Relaxed structures: Immm LiC(011) on R-3c GaF3(01-12)

4 cells of LiC(011) on 2 of GaF3(01-12), with [01-1] along [20-2-1]; the film is strained by +2.6% and −4.8% in the plane and +2.1% along its normal. The learned potential PET-MAD placed the film on the substrate, for up to three pairs of terminations. DFT then relaxed up to 6 Å on each side of the interface, with the rest of the substrate held and the rest of the film rigid, and the same atoms of each slab alone.

The interface (48 C, 72 F, 24 Ga and 48 Li atoms), relaxed in r2SCAN+rVV10:
192
Lattice="4.8291 5.2051 0 -4.8291 5.2051 0 0 0 56" pbc="T T F"
F -3.034 4.509 6.527
F 1.796 4.509 6.527
F -1.341 2.786 7.744
F -1.341 7.991 7.744
F -0.794 5.444 7.802
F 4.035 5.444 7.802
Ga -2.37 4.38 8.136
Ga 2.459 4.38 8.136
Ga -0.003 1.753 8.474
Ga -0.003 6.958 8.474
F -3.268 6.013 8.74
F 1.561 6.013 8.74
F 0.973 3.287 8.751
F 0.973 8.492 8.751
F -1.802 4.224 10
F 3.027 4.224 10
F -0.721 1.61 10.159
F -0.721 6.815 10.159
F 1.517 2.462 11.365
F -3.938 5.069 11.36
F 0.891 5.069 11.36
F 1.517 7.667 11.365
Ga -2.404 4.059 11.805
Ga 2.425 4.059 11.805
Ga 0.007 1.45 11.882
Ga 0.007 6.655 11.882
F -0.879 3.056 12.322
F -1.536 5.658 12.322
F 3.293 5.658 12.322
F -0.879 8.261 12.322
F 0.657 1.268 13.607
F -3.072 3.871 13.607
F 1.757 3.871 13.607
F 0.657 6.473 13.607
F -1.536 2.083 14.893
F -0.879 4.686 14.893
F 3.95 4.686 14.893
F -1.536 7.288 14.893
Ga 0 1.087 15.373
Ga -2.415 3.69 15.373
Ga 2.415 3.69 15.373
Ga 0 6.292 15.373
F 0.879 2.693 15.854
F -3.293 5.296 15.854
F 1.536 5.296 15.854
F 0.879 7.898 15.854
F -0.657 0.906 17.139
F -1.757 3.508 17.139
F 3.072 3.508 17.139
F -0.657 6.111 17.139
F 1.536 1.721 18.424
F -3.951 4.324 18.424
F 0.879 4.324 18.424
F 1.536 6.926 18.424
Ga 0 0.725 18.905
Ga -2.415 3.327 18.905
Ga 2.415 3.327 18.905
Ga 0 5.93 18.905
F -0.879 2.331 19.386
F -1.536 4.934 19.386
F 3.293 4.934 19.386
F -0.879 7.536 19.386
F 1.757 3.146 20.671
F -4.172 5.749 20.671
F 0.657 5.749 20.671
F 1.757 8.351 20.671
F -0.879 3.961 21.956
F -1.536 6.564 21.956
F 3.293 6.564 21.956
F -0.879 9.166 21.956
Ga -2.42 2.964 22.402
Ga 2.41 2.965 22.403
Ga -0.009 0.358 22.465
Ga -0.01 5.561 22.47
F 0.891 1.959 22.904
F -3.305 4.552 22.914
F 1.526 4.554 22.916
F 0.892 7.16 22.91
F -1.724 2.794 24.14
F -1.702 7.988 24.132
F -0.63 5.38 24.269
F 4.2 5.387 24.259
F 0.845 3.569 25.523
F -3.38 6.292 25.477
F 1.423 6.302 25.51
F 0.833 8.791 25.564
Ga -2.436 2.631 25.834
Ga 2.41 2.622 25.825
Ga -0.051 5.198 26.114
Ga 4.772 5.228 26.101
F -1.083 1.597 26.522
F -1.618 4.153 26.483
F 3.221 4.152 26.454
F -1.076 6.786 26.557
F 0.701 5.042 27.694
F -4.149 5.192 27.695
Li 0.231 0.445 29.519
Li 1.319 4.502 29.474
Li -2.183 3.204 29.735
Li -0.981 7.065 29.689
C 0.005 2.883 29.99
C 3.558 4.197 29.994
C 1.224 6.909 30.029
C -2.34 5.542 30.104
C -0.534 2.228 30.91
C 3.029 3.562 30.933
C 0.692 6.202 30.915
C -2.959 4.872 30.958
Li 1.635 1.991 31.427
Li -0.702 4.602 31.442
Li 2.866 5.877 31.408
Li 0.422 8.549 31.441
Li -0.697 2.088 33.109
Li 2.91 3.398 33.118
Li -3.106 4.702 33.136
Li 0.523 6.019 33.122
C 1.501 1.82 33.608
C -0.899 4.414 33.609
C 2.712 5.717 33.605
C 0.288 8.329 33.606
C 0.976 1.228 34.574
C -1.438 3.83 34.574
C 2.183 5.131 34.574
C -0.231 7.734 34.574
Li 0.748 3.484 35.028
Li 4.369 4.785 35.028
Li -1.667 6.086 35.028
Li 1.955 7.388 35.028
Li 0.784 1.009 36.738
Li -1.631 3.612 36.738
Li 1.991 4.913 36.738
Li -0.424 7.516 36.738
C 0.548 3.268 37.197
C 4.17 4.57 37.197
C -1.866 5.871 37.197
C 1.756 7.172 37.197
C 0.014 2.794 38.222
C 3.636 4.095 38.222
C -2.4 5.396 38.222
C 1.222 6.697 38.222
Li 2.2 2.447 38.676
Li -0.214 5.05 38.676
Li 3.408 6.351 38.676
Li 0.993 8.953 38.676
Li -0.178 2.575 40.386
Li 3.444 3.877 40.386
Li -2.592 5.178 40.386
Li 1.029 6.479 40.386
C 2.001 2.232 40.845
C -0.413 4.834 40.845
C 3.208 6.136 40.845
C 0.794 8.738 40.845
C 1.467 1.757 41.87
C -0.947 4.36 41.87
C 2.675 5.661 41.87
C 0.26 8.263 41.87
Li 0.031 0.109 42.324
Li -2.383 2.712 42.324
Li 1.239 4.013 42.324
Li -1.176 6.616 42.324
Li 1.275 1.539 44.035
Li -1.14 4.141 44.035
Li 2.482 5.443 44.035
Li 0.068 8.045 44.035
C 1.039 3.798 44.493
C 4.661 5.099 44.493
C -1.375 6.4 44.493
C 2.247 7.702 44.493
C 0.515 3.194 45.45
C 4.137 4.495 45.45
C -1.899 5.796 45.45
C 1.722 7.098 45.45
Li -0.909 1.604 45.937
Li -3.324 4.206 45.937
Li 0.298 5.508 45.937
Li -2.117 8.11 45.937
Li 0.362 3.006 47.637
Li 3.984 4.307 47.637
Li -2.053 5.608 47.637
Li 1.569 6.91 47.637
C -1.065 1.438 48.134
C -3.48 4.04 48.134
C 0.142 5.341 48.134
C -2.273 7.944 48.134
C -0.403 4.662 49.028
C 3.219 5.963 49.028
C -2.817 7.264 49.028
C 0.804 8.566 49.028
Li -1.812 3.141 49.423
Li 1.81 4.442 49.423
Li -4.226 5.743 49.423
Li -0.605 7.045 49.423

The strained slab of Immm LiC(011) alone (48 C and 48 Li atoms), relaxed in r2SCAN+rVV10:
96
Lattice="4.8291 5.2051 0 -4.8291 5.2051 0 0 0 33.6" pbc="T T F"
Li 0.207 0.517 6.903
Li -2.207 3.12 6.903
Li 1.415 4.421 6.903
Li -1 7.024 6.903
C 0.011 2.902 7.311
C 3.633 4.204 7.311
C -2.403 5.505 7.311
C 1.218 6.806 7.311
C -0.547 2.223 8.199
C 3.075 3.524 8.199
C -2.962 4.825 8.199
C 0.66 6.126 8.199
Li 1.659 1.967 8.701
Li -0.755 4.57 8.701
Li 2.867 5.871 8.701
Li 0.452 8.474 8.701
Li -0.695 2.056 10.391
Li 2.926 3.357 10.391
Li -3.11 4.659 10.391
Li 0.512 5.96 10.391
C 1.505 1.771 10.876
C -0.91 4.374 10.876
C 2.712 5.675 10.877
C 0.298 8.278 10.877
C 0.977 1.178 11.841
C -1.437 3.78 11.841
C 2.184 5.082 11.841
C -0.23 7.684 11.841
Li 0.748 3.434 12.295
Li 4.37 4.735 12.295
Li -1.666 6.036 12.295
Li 1.956 7.338 12.295
Li 0.785 0.96 14.005
Li -1.63 3.562 14.005
Li 1.992 4.863 14.005
Li -0.423 7.466 14.005
C 0.549 3.219 14.464
C 4.171 4.52 14.464
C -1.865 5.821 14.464
C 1.757 7.122 14.464
C 0.015 2.744 15.489
C 3.637 4.045 15.489
C -2.399 5.346 15.489
C 1.223 6.648 15.489
Li 2.201 2.397 15.943
Li -0.213 5 15.943
Li 3.409 6.301 15.943
Li 0.994 8.904 15.943
Li -0.177 2.526 17.654
Li 3.445 3.827 17.654
Li -2.592 5.128 17.654
Li 1.03 6.429 17.654
C 2.002 2.182 18.112
C -0.412 4.785 18.112
C 3.209 6.086 18.112
C 0.795 8.688 18.112
C 1.468 1.707 19.137
C -0.946 4.31 19.137
C 2.676 5.611 19.137
C 0.261 8.214 19.137
Li 0.032 0.06 19.591
Li -2.382 2.662 19.591
Li 1.24 3.963 19.591
Li -1.175 6.566 19.591
Li 1.276 1.489 21.302
Li -1.139 4.091 21.302
Li 2.483 5.393 21.302
Li 0.068 7.995 21.302
C 1.04 3.748 21.76
C 4.662 5.049 21.76
C -1.374 6.351 21.76
C 2.248 7.652 21.76
C 0.516 3.144 22.717
C -1.898 5.747 22.717
C 1.723 7.048 22.717
C -0.691 9.65 22.717
Li -0.908 1.554 23.205
Li -3.323 4.157 23.205
Li 0.299 5.458 23.205
Li -2.116 8.06 23.205
Li 0.363 2.956 24.904
Li -2.052 5.559 24.904
Li 1.57 6.86 24.904
Li -0.845 9.462 24.904
C -1.064 1.388 25.402
C -3.479 3.99 25.402
C 0.143 5.292 25.402
C -2.272 7.894 25.402
C -0.402 4.612 26.295
C 3.22 5.913 26.295
C -2.816 7.215 26.295
C 0.805 8.516 26.295
Li -1.811 3.091 26.69
Li 1.811 4.392 26.69
Li -4.226 5.694 26.69
Li -0.604 6.995 26.69
